Relaxed structures from a DFT study of Co on Ga's site in GaN (P63mc)

They can include metastable forms and reference structures, such as a clean host or a free molecule. Learned potentials proposed many of the starting structures, and made any amorphous part.

A periodic cell (CoGa77N78, charge -1, net moment 3 μB), relaxed in HSE06:
156
Lattice="11.1438 -2.7574 5.1846 -1.592 -8.2721 10.3692 6.3679 -5.5148 -10.3692" pbc="T T T"
N 7.962 -6.437 -8.413
Ga 6.367 -7.346 -7.782
N 6.366 -7.352 -5.824
N 9.548 -7.355 -5.822
N 12.719 -7.352 -5.822
N 4.767 -4.601 -5.81
Ga 6.369 -9.19 -5.186
Ga 4.774 -6.435 -5.182
Ga 7.958 -6.434 -5.184
Ga 11.139 -6.434 -5.186
N 6.373 -9.19 -3.239
N 9.553 -9.191 -3.23
N 12.735 -9.192 -3.231
N 15.917 -9.194 -3.23
N 4.776 -6.438 -3.227
N 7.96 -6.435 -3.228
N 11.141 -6.434 -3.23
N 3.183 -3.677 -3.227
N 6.367 -3.677 -3.233
Ga 4.777 -10.107 -2.575
Ga 7.957 -10.112 -2.59
Ga 11.144 -10.11 -2.593
Ga 14.331 -10.108 -2.595
Ga 6.369 -7.358 -2.587
Ga 9.551 -7.354 -2.591
Ga 12.738 -7.351 -2.595
Ga 15.932 -7.346 -2.595
Ga 4.777 -4.597 -2.594
Ga 7.959 -4.595 -2.596
N 6.43 -12.902 -0.661
N 4.777 -10.041 -0.66
N 7.964 -10.109 -0.638
N 11.146 -10.109 -0.638
N 14.327 -10.111 -0.639
N 9.555 -7.352 -0.636
N 12.735 -7.352 -0.638
N 3.175 -7.34 -0.636
N 6.379 -7.341 -0.636
N 4.78 -4.598 -0.638
N 7.964 -4.591 -0.641
N 11.145 -4.596 -0.641
N 3.192 -1.852 -0.636
Ga 7.952 -11.959 -0.005
Co 4.776 -11.949 -0.002
Ga 11.15 -11.949 0.001
Ga 14.33 -11.949 0
Ga 3.198 -9.195 -0.006
Ga 6.356 -9.196 -0.005
Ga 9.549 -9.194 0
Ga 12.737 -9.191 0
Ga 4.777 -6.439 -0.004
Ga 7.962 -6.43 0
Ga 11.145 -6.433 0.001
Ga 14.328 -6.434 0.002
Ga 3.187 -3.68 -0.001
Ga 6.37 -3.676 -0.001
Ga 1.596 -0.906 -0.006
N 14.324 -11.947 1.946
N 9.552 -3.681 1.945
N 9.551 -14.707 1.953
N 4.775 -11.949 2.03
N 7.963 -11.95 1.956
N 11.145 -11.948 1.956
N 3.183 -9.188 1.955
N 6.369 -9.189 1.957
N 9.552 -9.191 1.955
N 12.735 -9.19 1.955
N 1.59 -6.432 1.955
N 4.776 -6.434 1.954
N 7.961 -6.433 1.955
N 11.143 -6.434 1.955
N 3.186 -3.679 1.955
N 6.369 -3.676 1.954
Ga 6.355 -12.861 2.589
Ga 9.55 -12.867 2.59
Ga 12.74 -12.87 2.594
Ga 4.775 -10.125 2.589
Ga 7.955 -10.114 2.588
Ga 11.143 -10.111 2.592
Ga 14.327 -10.115 2.597
Ga 3.184 -7.356 2.589
Ga 6.368 -7.357 2.59
Ga 9.551 -7.353 2.592
Ga 12.735 -7.352 2.594
Ga 1.592 -4.594 2.59
Ga 4.778 -4.596 2.592
Ga 7.964 -4.593 2.596
Ga 11.144 -4.591 2.594
Ga 3.181 -1.836 2.59
Ga 6.37 -1.835 2.594
N 14.268 -15.659 4.524
N 9.552 -12.867 4.547
N 12.735 -12.866 4.547
N 1.593 -10.11 4.545
N 7.959 -10.11 4.547
N 11.142 -10.11 4.547
N 3.183 -7.351 4.545
N 6.366 -7.356 4.547
N 9.552 -7.355 4.547
N 12.733 -7.351 4.548
N 1.593 -4.594 4.543
N 4.775 -4.597 4.547
N 7.953 -4.609 4.547
N 11.143 -4.596 4.546
N 6.375 -12.872 4.559
N 4.774 -10.102 4.559
Ga 12.745 -14.716 5.178
Ga 11.148 -11.952 5.183
Ga 4.775 -11.95 5.171
Ga 7.96 -11.95 5.184
Ga 3.183 -9.19 5.186
Ga 6.365 -9.193 5.185
Ga 9.55 -9.193 5.183
Ga 12.733 -9.188 5.185
Ga 1.592 -6.433 5.184
Ga 4.775 -6.435 5.183
Ga 7.958 -6.437 5.184
Ga 11.142 -6.427 5.183
Ga 3.184 -3.677 5.184
Ga 6.37 -3.675 5.181
Ga 9.548 -3.662 5.178
N 12.731 -14.707 7.14
N 7.961 -11.947 7.141
N 11.144 -11.948 7.138
N 3.181 -9.19 7.142
N 6.369 -9.191 7.141
N 9.552 -9.191 7.137
N 1.596 -6.431 7.13
N 4.777 -6.434 7.138
N 7.959 -6.436 7.139
N 11.143 -6.433 7.139
Ga 9.553 -12.868 7.775
Ga 12.741 -12.871 7.772
Ga 1.588 -10.109 7.782
Ga 4.774 -10.111 7.774
Ga 7.961 -10.109 7.778
Ga 11.144 -10.111 7.776
Ga 0.003 -7.354 7.794
Ga 3.181 -7.35 7.781
Ga 6.368 -7.353 7.777
Ga 9.553 -7.352 7.776
N 4.778 -10.111 9.729
N 7.963 -10.108 9.729
N 11.144 -10.11 9.729
N 3.202 -7.351 9.733
N 6.373 -7.352 9.728
N 9.554 -7.353 9.728
Ga 7.963 -11.946 10.368
Ga 11.145 -11.949 10.368
Ga 3.183 -9.19 10.366
Ga 6.369 -9.191 10.368
Ga 9.554 -9.19 10.379
N 11.143 -11.953 12.315
N 6.364 -9.189 12.315
N 9.552 -9.191 12.324
Ga 7.957 -10.111 12.979

A periodic cell (CoGa77N78, net moment 4 μB), relaxed in HSE06:
156
Lattice="11.1438 -2.7574 5.1846 -1.592 -8.2721 10.3692 6.3679 -5.5148 -10.3692" pbc="T T T"
N 7.959 -6.434 -8.413
Ga 6.368 -7.352 -7.775
N 6.369 -7.353 -5.821
N 9.554 -7.353 -5.822
N 12.741 -7.352 -5.823
N 4.776 -4.595 -5.826
Ga 6.367 -9.192 -5.183
Ga 4.776 -6.433 -5.186
Ga 7.961 -6.433 -5.186
Ga 11.146 -6.434 -5.186
N 6.366 -9.193 -3.226
N 9.551 -9.192 -3.23
N 12.736 -9.192 -3.23
N 15.92 -9.191 -3.228
N 4.776 -6.434 -3.23
N 7.959 -6.434 -3.231
N 11.144 -6.435 -3.231
N 3.184 -3.677 -3.231
N 6.367 -3.677 -3.232
Ga 4.776 -10.114 -2.587
Ga 7.96 -10.111 -2.592
Ga 11.144 -10.11 -2.593
Ga 14.328 -10.11 -2.591
Ga 6.368 -7.353 -2.592
Ga 9.552 -7.353 -2.593
Ga 12.736 -7.353 -2.594
Ga 15.921 -7.348 -2.599
Ga 4.776 -4.595 -2.593
Ga 7.959 -4.596 -2.594
N 6.359 -12.88 -0.646
N 4.776 -10.102 -0.622
N 7.96 -10.111 -0.638
N 11.144 -10.11 -0.638
N 14.328 -10.111 -0.637
N 3.183 -7.351 -0.637
N 6.37 -7.351 -0.637
N 9.552 -7.353 -0.638
N 12.737 -7.353 -0.639
N 4.777 -4.596 -0.638
N 7.96 -4.595 -0.639
N 11.144 -4.596 -0.64
N 3.184 -1.841 -0.638
Co 4.776 -11.943 -0.009
Ga 7.951 -11.949 -0.001
Ga 11.141 -11.949 0
Ga 14.328 -11.949 0.001
Ga 6.373 -9.189 0.004
Ga 9.552 -9.192 0
Ga 12.736 -9.192 0
Ga 4.777 -6.434 0
Ga 7.961 -6.432 0
Ga 11.144 -6.435 -0.001
Ga 14.328 -6.434 -0.001
Ga 3.184 -3.678 0
Ga 6.368 -3.676 -0.001
Ga 9.552 -3.677 -0.002
Ga 1.589 -0.924 0.002
N 4.776 -11.938 1.949
N 9.552 -14.707 1.954
N 14.329 -11.95 1.958
N 7.96 -11.948 1.952
N 11.144 -11.949 1.954
N 3.181 -9.187 1.957
N 6.37 -9.187 1.957
N 9.552 -9.192 1.954
N 12.736 -9.192 1.954
N 1.591 -6.432 1.955
N 4.776 -6.433 1.955
N 7.961 -6.433 1.954
N 11.144 -6.435 1.953
N 3.183 -3.676 1.955
N 6.369 -3.676 1.954
N 9.553 -3.678 1.952
Ga 6.366 -12.863 2.585
Ga 9.551 -12.868 2.59
Ga 12.736 -12.868 2.592
Ga 4.776 -10.103 2.591
Ga 7.96 -10.11 2.592
Ga 11.144 -10.111 2.592
Ga 14.328 -10.11 2.593
Ga 9.552 -7.353 2.592
Ga 12.736 -7.354 2.592
Ga 3.183 -7.349 2.593
Ga 6.369 -7.35 2.593
Ga 1.591 -4.594 2.593
Ga 4.776 -4.594 2.592
Ga 7.961 -4.595 2.593
Ga 11.144 -4.597 2.592
Ga 3.184 -1.837 2.592
Ga 6.369 -1.838 2.591
N 14.337 -15.637 4.539
N 6.368 -12.867 4.543
N 9.552 -12.868 4.545
N 12.736 -12.869 4.546
N 1.592 -10.11 4.546
N 4.776 -10.108 4.546
N 7.96 -10.111 4.546
N 11.144 -10.111 4.547
N 3.184 -7.351 4.548
N 6.368 -7.352 4.548
N 9.552 -7.355 4.547
N 12.736 -7.354 4.546
N 1.592 -4.594 4.548
N 4.777 -4.594 4.547
N 7.961 -4.597 4.547
N 11.144 -4.601 4.546
Ga 12.744 -14.706 5.183
Ga 4.776 -11.948 5.181
Ga 7.959 -11.95 5.183
Ga 11.143 -11.95 5.184
Ga 14.323 -11.946 5.189
Ga 3.183 -9.19 5.184
Ga 6.368 -9.191 5.184
Ga 9.552 -9.193 5.184
Ga 12.735 -9.191 5.185
Ga 1.591 -6.433 5.184
Ga 4.776 -6.433 5.185
Ga 7.96 -6.435 5.185
Ga 11.144 -6.437 5.185
Ga 3.184 -3.676 5.185
Ga 6.371 -3.677 5.184
Ga 9.555 -3.681 5.187
N 12.735 -14.705 7.136
N 7.959 -11.949 7.137
N 11.143 -11.949 7.138
N 3.183 -9.191 7.139
N 6.367 -9.191 7.139
N 9.551 -9.191 7.139
N 1.591 -6.434 7.138
N 4.775 -6.434 7.14
N 7.96 -6.434 7.14
N 11.143 -6.434 7.139
Ga 9.551 -12.868 7.775
Ga 12.735 -12.867 7.776
Ga 1.591 -10.111 7.777
Ga 4.775 -10.11 7.776
Ga 7.959 -10.111 7.775
Ga 11.143 -10.11 7.776
Ga -0.002 -7.354 7.773
Ga 3.182 -7.353 7.777
Ga 6.368 -7.352 7.777
Ga 9.551 -7.353 7.777
N 4.775 -10.11 9.73
N 7.96 -10.11 9.73
N 11.144 -10.11 9.73
N 3.179 -7.353 9.731
N 6.367 -7.352 9.732
N 9.552 -7.352 9.731
Ga 11.143 -11.95 10.367
Ga 3.182 -9.192 10.368
Ga 6.367 -9.191 10.367
Ga 9.552 -9.191 10.366
N 11.143 -11.951 12.321
N 6.368 -9.191 12.322
N 9.552 -9.19 12.32
Ga 7.961 -10.111 12.957

A periodic cell (CoGa77N78, charge +1, net moment 5 μB), relaxed in HSE06:
156
Lattice="11.1438 -2.7574 5.1846 -1.592 -8.2721 10.3692 6.3679 -5.5148 -10.3692" pbc="T T T"
N 7.959 -6.436 -8.416
Ga 6.368 -7.359 -7.771
N 6.37 -7.354 -5.821
N 9.555 -7.352 -5.823
N 12.747 -7.352 -5.822
N 4.781 -4.593 -5.834
Ga 6.368 -9.193 -5.186
Ga 4.777 -6.435 -5.186
Ga 7.961 -6.435 -5.185
Ga 11.145 -6.433 -5.183
N 6.365 -9.194 -3.224
N 9.551 -9.191 -3.231
N 12.736 -9.191 -3.23
N 15.921 -9.193 -3.23
N 4.776 -6.433 -3.233
N 7.958 -6.434 -3.232
N 11.144 -6.433 -3.231
N 3.184 -3.676 -3.232
N 6.367 -3.677 -3.234
Ga 4.775 -10.117 -2.619
Ga 7.963 -10.108 -2.596
Ga 11.143 -10.111 -2.593
Ga 14.322 -10.115 -2.59
Ga 6.367 -7.351 -2.596
Ga 9.551 -7.352 -2.594
Ga 12.729 -7.356 -2.59
Ga 15.897 -7.366 -2.594
Ga 4.776 -4.595 -2.593
Ga 7.959 -4.596 -2.593
N 6.332 -12.847 -0.624
N 4.776 -10.153 -0.625
N 7.961 -10.109 -0.64
N 11.144 -10.111 -0.639
N 14.329 -10.11 -0.637
N 3.19 -7.362 -0.639
N 6.363 -7.362 -0.639
N 9.551 -7.352 -0.639
N 12.737 -7.353 -0.638
N 4.775 -4.596 -0.639
N 7.957 -4.597 -0.638
N 11.143 -4.595 -0.636
N 3.179 -1.83 -0.639
Co 4.776 -11.948 0.002
Ga 7.973 -11.931 0.009
Ga 11.142 -11.947 -0.002
Ga 14.326 -11.949 -0.003
Ga 6.39 -9.187 0.009
Ga 9.559 -9.187 0
Ga 12.736 -9.192 0
Ga 4.776 -6.433 0.002
Ga 7.961 -6.434 -0.001
Ga 11.144 -6.434 -0.001
Ga 14.327 -6.433 -0.001
Ga 3.184 -3.678 0
Ga 6.366 -3.677 0
Ga 9.55 -3.678 -0.003
Ga 1.585 -0.941 0.009
N 4.776 -11.949 1.899
N 9.553 -14.706 1.955
N 14.329 -11.952 1.96
N 7.96 -11.947 1.953
N 11.143 -11.949 1.953
N 3.182 -9.192 1.954
N 6.369 -9.191 1.953
N 9.551 -9.192 1.953
N 12.737 -9.193 1.954
N 1.592 -6.435 1.953
N 4.776 -6.434 1.954
N 7.96 -6.433 1.954
N 11.144 -6.435 1.954
N 3.183 -3.677 1.954
N 6.368 -3.677 1.955
N 9.553 -3.674 1.96
Ga 6.39 -12.881 2.59
Ga 9.557 -12.87 2.594
Ga 12.732 -12.866 2.589
Ga 4.776 -10.084 2.59
Ga 7.965 -10.107 2.598
Ga 11.144 -10.109 2.592
Ga 14.329 -10.108 2.589
Ga 9.553 -7.353 2.592
Ga 12.737 -7.354 2.59
Ga 3.183 -7.346 2.595
Ga 6.369 -7.345 2.594
Ga 1.592 -4.596 2.593
Ga 4.776 -4.595 2.592
Ga 7.958 -4.595 2.59
Ga 11.144 -4.6 2.589
Ga 3.19 -1.843 2.594
Ga 6.368 -1.841 2.591
N 6.364 -12.866 4.534
N 9.551 -12.868 4.545
N 12.734 -12.866 4.545
N 1.592 -10.11 4.549
N 4.777 -10.114 4.534
N 7.96 -10.11 4.547
N 11.145 -10.11 4.546
N 3.185 -7.353 4.548
N 6.369 -7.35 4.546
N 9.552 -7.352 4.546
N 12.739 -7.355 4.545
N 1.593 -4.596 4.549
N 4.779 -4.594 4.547
N 7.966 -4.586 4.547
N 11.145 -4.598 4.545
N 14.363 -15.604 4.56
Ga 12.722 -14.688 5.195
Ga 4.776 -11.948 5.185
Ga 7.959 -11.947 5.184
Ga 11.136 -11.944 5.186
Ga 14.306 -11.944 5.194
Ga 3.183 -9.191 5.184
Ga 6.37 -9.19 5.184
Ga 9.553 -9.19 5.186
Ga 12.736 -9.192 5.184
Ga 1.593 -6.434 5.182
Ga 4.777 -6.432 5.186
Ga 7.961 -6.434 5.185
Ga 11.145 -6.443 5.185
Ga 3.186 -3.677 5.184
Ga 6.368 -3.676 5.187
Ga 9.56 -3.698 5.195
N 12.735 -14.704 7.139
N 7.957 -11.951 7.136
N 11.143 -11.95 7.139
N 3.184 -9.192 7.137
N 6.365 -9.192 7.136
N 9.551 -9.192 7.14
N 1.588 -6.435 7.145
N 4.774 -6.434 7.14
N 7.959 -6.434 7.138
N 11.144 -6.434 7.139
Ga 9.55 -12.867 7.777
Ga 12.73 -12.865 7.784
Ga 1.594 -10.111 7.774
Ga 4.776 -10.111 7.777
Ga 7.957 -10.112 7.773
Ga 11.144 -10.11 7.775
Ga -0.006 -7.35 7.751
Ga 3.185 -7.355 7.774
Ga 6.366 -7.354 7.775
Ga 9.551 -7.353 7.775
N 4.773 -10.109 9.732
N 7.956 -10.112 9.73
N 11.145 -10.111 9.731
N 3.172 -7.353 9.731
N 6.365 -7.353 9.733
N 9.551 -7.351 9.731
Ga 11.142 -11.949 10.367
Ga 3.183 -9.192 10.371
Ga 6.366 -9.192 10.366
Ga 9.55 -9.192 10.351
N 11.142 -11.946 12.329
N 6.371 -9.192 12.329
N 9.551 -9.192 12.313
Ga 7.964 -10.108 12.936

A periodic cell (CoGa77N78, net moment 4 μB), relaxed in HSE06:
156
Lattice="11.1438 -2.7574 5.1846 -1.592 -8.2721 10.3692 6.3679 -5.5148 -10.3692" pbc="T T T"
N 7.962 -6.439 -8.413
Ga 6.368 -7.354 -7.778
N 6.368 -7.353 -5.824
N 9.552 -7.354 -5.823
N 12.735 -7.351 -5.823
N 4.777 -4.596 -5.827
Ga 6.368 -9.192 -5.187
Ga 4.776 -6.434 -5.187
Ga 7.96 -6.435 -5.186
Ga 11.143 -6.434 -5.185
N 6.368 -9.193 -3.233
N 9.551 -9.192 -3.231
N 12.735 -9.191 -3.232
N 15.92 -9.192 -3.234
N 4.775 -6.435 -3.232
N 7.959 -6.435 -3.231
N 11.144 -6.434 -3.231
N 3.184 -3.677 -3.232
N 6.367 -3.677 -3.234
Ga 4.774 -10.112 -2.598
Ga 7.959 -10.111 -2.594
Ga 11.144 -10.11 -2.594
Ga 14.328 -10.11 -2.595
Ga 6.367 -7.355 -2.594
Ga 9.552 -7.353 -2.594
Ga 12.737 -7.353 -2.593
Ga 15.925 -7.354 -2.601
Ga 4.776 -4.596 -2.595
Ga 7.959 -4.596 -2.595
N 6.376 -12.873 -0.623
N 4.761 -10.112 -0.646
N 7.959 -10.111 -0.639
N 11.144 -10.11 -0.639
N 14.328 -10.11 -0.641
N 3.181 -7.352 -0.639
N 6.366 -7.358 -0.64
N 9.552 -7.353 -0.639
N 12.736 -7.353 -0.639
N 4.777 -4.598 -0.64
N 7.959 -4.597 -0.64
N 11.145 -4.595 -0.638
N 3.186 -1.842 -0.638
Co 4.782 -11.952 -0.011
Ga 7.964 -11.947 0.003
Ga 11.145 -11.949 -0.002
Ga 14.328 -11.948 -0.003
Ga 6.364 -9.199 -0.002
Ga 9.551 -9.191 -0.002
Ga 12.736 -9.191 -0.002
Ga 4.775 -6.437 -0.002
Ga 7.958 -6.436 -0.002
Ga 11.144 -6.434 -0.002
Ga 14.329 -6.434 -0.003
Ga 3.185 -3.679 -0.001
Ga 6.368 -3.678 -0.002
Ga 9.551 -3.678 -0.003
Ga 1.593 -0.926 0.003
N 4.785 -11.954 1.948
N 9.552 -14.707 1.954
N 7.964 -11.949 1.955
N 11.144 -11.948 1.953
N 14.326 -11.949 1.951
N 3.184 -9.192 1.955
N 6.369 -9.191 1.951
N 9.551 -9.191 1.953
N 12.735 -9.191 1.953
N 1.592 -6.435 1.953
N 4.775 -6.435 1.953
N 7.959 -6.434 1.953
N 11.144 -6.434 1.953
N 3.185 -3.679 1.954
N 6.368 -3.677 1.953
N 9.552 -3.677 1.951
Ga 6.374 -12.872 2.59
Ga 9.555 -12.869 2.592
Ga 12.736 -12.867 2.591
Ga 4.779 -10.114 2.584
Ga 7.96 -10.11 2.591
Ga 11.144 -10.11 2.591
Ga 14.327 -10.111 2.591
Ga 3.184 -7.354 2.592
Ga 6.368 -7.353 2.59
Ga 9.552 -7.353 2.59
Ga 12.736 -7.353 2.59
Ga 1.592 -4.597 2.591
Ga 4.777 -4.597 2.591
Ga 7.961 -4.595 2.59
Ga 11.143 -4.595 2.591
Ga 3.186 -1.841 2.592
Ga 6.369 -1.838 2.591
N 14.322 -15.611 4.537
N 6.369 -12.869 4.545
N 9.551 -12.868 4.546
N 12.731 -12.864 4.545
N 1.592 -10.11 4.547
N 4.776 -10.11 4.542
N 7.96 -10.11 4.545
N 11.142 -10.109 4.545
N 3.184 -7.352 4.547
N 6.369 -7.352 4.544
N 9.552 -7.352 4.545
N 12.735 -7.352 4.545
N 1.593 -4.597 4.546
N 4.778 -4.595 4.545
N 7.963 -4.591 4.545
N 11.143 -4.595 4.545
Ga 12.734 -14.701 5.185
Ga 4.776 -11.949 5.18
Ga 7.96 -11.949 5.183
Ga 11.141 -11.947 5.184
Ga 14.322 -11.949 5.186
Ga 3.185 -9.192 5.182
Ga 6.367 -9.191 5.181
Ga 9.551 -9.19 5.183
Ga 12.734 -9.19 5.183
Ga 1.591 -6.435 5.185
Ga 4.776 -6.434 5.183
Ga 7.961 -6.431 5.182
Ga 11.143 -6.433 5.183
Ga 3.185 -3.678 5.184
Ga 6.369 -3.675 5.183
Ga 9.556 -3.669 5.182
N 12.737 -14.706 7.139
N 7.959 -11.95 7.138
N 11.143 -11.949 7.138
N 3.184 -9.192 7.137
N 6.367 -9.192 7.136
N 9.551 -9.192 7.137
N 1.59 -6.436 7.141
N 4.775 -6.434 7.137
N 7.959 -6.434 7.136
N 11.144 -6.435 7.138
Ga 9.552 -12.868 7.776
Ga 12.736 -12.868 7.777
Ga 1.592 -10.111 7.776
Ga 4.776 -10.111 7.774
Ga 7.959 -10.111 7.774
Ga 11.144 -10.111 7.775
Ga -0.003 -7.352 7.781
Ga 3.184 -7.354 7.776
Ga 6.368 -7.353 7.774
Ga 9.551 -7.353 7.774
N 4.776 -10.111 9.729
N 7.96 -10.111 9.729
N 11.145 -10.111 9.73
N 3.187 -7.353 9.731
N 6.369 -7.353 9.728
N 9.552 -7.353 9.729
Ga 11.144 -11.948 10.37
Ga 3.184 -9.192 10.368
Ga 6.367 -9.191 10.366
Ga 9.552 -9.192 10.365
N 11.143 -11.947 12.326
N 6.367 -9.19 12.32
N 9.553 -9.192 12.319
Ga 7.959 -10.109 12.955

A periodic cell (CoGa77N78, charge -1, net moment 3 μB), relaxed in HSE06:
156
Lattice="11.1438 -2.7574 5.1846 -1.592 -8.2721 10.3692 6.3679 -5.5148 -10.3692" pbc="T T T"
N 7.962 -6.437 -8.415
Ga 6.367 -7.347 -7.783
N 6.366 -7.352 -5.825
N 9.548 -7.355 -5.824
N 12.719 -7.353 -5.824
N 4.767 -4.601 -5.811
Ga 6.369 -9.19 -5.187
Ga 4.774 -6.435 -5.183
Ga 7.958 -6.434 -5.185
Ga 11.139 -6.434 -5.187
N 6.373 -9.19 -3.24
N 9.553 -9.192 -3.231
N 12.735 -9.192 -3.232
N 15.917 -9.194 -3.231
N 4.776 -6.438 -3.228
N 7.96 -6.436 -3.229
N 11.141 -6.434 -3.231
N 3.183 -3.677 -3.228
N 6.367 -3.678 -3.234
Ga 4.777 -10.107 -2.576
Ga 7.957 -10.112 -2.591
Ga 11.145 -10.111 -2.594
Ga 14.331 -10.108 -2.596
Ga 6.369 -7.358 -2.588
Ga 9.551 -7.354 -2.592
Ga 12.738 -7.352 -2.596
Ga 15.932 -7.346 -2.596
Ga 4.777 -4.598 -2.595
Ga 7.959 -4.595 -2.597
N 6.43 -12.902 -0.662
N 4.777 -10.041 -0.661
N 7.964 -10.109 -0.639
N 11.147 -10.109 -0.639
N 14.327 -10.111 -0.641
N 9.555 -7.352 -0.638
N 12.735 -7.353 -0.639
N 3.175 -7.34 -0.637
N 6.379 -7.341 -0.637
N 4.78 -4.598 -0.639
N 7.964 -4.592 -0.642
N 11.146 -4.596 -0.643
N 3.192 -1.853 -0.637
Ga 7.952 -11.959 -0.007
Co 4.776 -11.949 -0.003
Ga 11.15 -11.949 0
Ga 14.33 -11.949 -0.001
Ga 3.198 -9.195 -0.007
Ga 6.356 -9.196 -0.006
Ga 9.549 -9.194 -0.001
Ga 12.737 -9.191 -0.001
Ga 4.778 -6.439 -0.005
Ga 7.963 -6.43 -0.001
Ga 11.145 -6.433 0
Ga 14.328 -6.434 0
Ga 3.187 -3.681 -0.002
Ga 6.37 -3.677 -0.002
Ga 1.596 -0.906 -0.007
N 14.324 -11.947 1.945
N 9.552 -3.681 1.944
N 9.551 -14.707 1.952
N 7.963 -11.95 1.955
N 4.775 -11.95 2.029
N 11.146 -11.948 1.955
N 3.183 -9.188 1.954
N 6.369 -9.189 1.956
N 9.552 -9.191 1.954
N 12.735 -9.191 1.953
N 1.59 -6.433 1.954
N 4.776 -6.434 1.953
N 7.961 -6.433 1.954
N 11.143 -6.435 1.954
N 3.186 -3.679 1.954
N 6.369 -3.677 1.953
Ga 6.355 -12.861 2.588
Ga 9.55 -12.867 2.589
Ga 12.74 -12.87 2.593
Ga 4.775 -10.126 2.588
Ga 7.955 -10.114 2.587
Ga 11.144 -10.111 2.591
Ga 14.327 -10.115 2.596
Ga 3.184 -7.357 2.588
Ga 6.368 -7.357 2.589
Ga 9.551 -7.353 2.591
Ga 12.735 -7.352 2.593
Ga 1.592 -4.594 2.589
Ga 4.778 -4.597 2.59
Ga 7.964 -4.594 2.594
Ga 11.144 -4.591 2.593
Ga 3.181 -1.836 2.588
Ga 6.37 -1.835 2.593
N 14.267 -15.659 4.522
N 9.552 -12.867 4.546
N 12.734 -12.867 4.546
N 1.593 -10.111 4.544
N 7.959 -10.111 4.546
N 11.142 -10.11 4.546
N 3.183 -7.352 4.544
N 6.366 -7.356 4.546
N 9.552 -7.355 4.546
N 12.733 -7.351 4.547
N 1.593 -4.595 4.542
N 4.775 -4.597 4.545
N 7.953 -4.609 4.546
N 11.143 -4.597 4.545
N 6.375 -12.872 4.558
N 4.774 -10.102 4.558
Ga 12.745 -14.716 5.177
Ga 7.96 -11.95 5.183
Ga 11.148 -11.952 5.181
Ga 4.775 -11.95 5.17
Ga 3.183 -9.19 5.185
Ga 6.365 -9.193 5.184
Ga 9.55 -9.193 5.182
Ga 12.733 -9.189 5.184
Ga 1.592 -6.433 5.182
Ga 4.775 -6.435 5.182
Ga 7.958 -6.437 5.183
Ga 11.142 -6.427 5.182
Ga 3.184 -3.677 5.183
Ga 6.37 -3.675 5.18
Ga 9.548 -3.662 5.177
N 12.731 -14.707 7.139
N 7.962 -11.947 7.14
N 11.144 -11.948 7.137
N 3.181 -9.19 7.141
N 6.369 -9.192 7.14
N 9.552 -9.191 7.136
N 1.596 -6.431 7.129
N 4.777 -6.434 7.136
N 7.96 -6.436 7.138
N 11.143 -6.434 7.137
Ga 9.553 -12.868 7.774
Ga 12.741 -12.871 7.771
Ga 1.588 -10.109 7.781
Ga 4.774 -10.112 7.773
Ga 7.961 -10.109 7.777
Ga 11.144 -10.111 7.775
Ga 0.003 -7.355 7.793
Ga 3.181 -7.351 7.78
Ga 6.368 -7.353 7.775
Ga 9.553 -7.353 7.775
N 4.778 -10.112 9.727
N 7.963 -10.108 9.728
N 11.144 -10.11 9.727
N 3.202 -7.352 9.731
N 6.373 -7.353 9.727
N 9.554 -7.353 9.727
Ga 7.963 -11.947 10.367
Ga 11.145 -11.949 10.367
Ga 3.183 -9.191 10.365
Ga 6.369 -9.191 10.367
Ga 9.554 -9.19 10.378
N 11.143 -11.954 12.314
N 6.364 -9.189 12.313
N 9.552 -9.191 12.323
Ga 7.957 -10.111 12.977
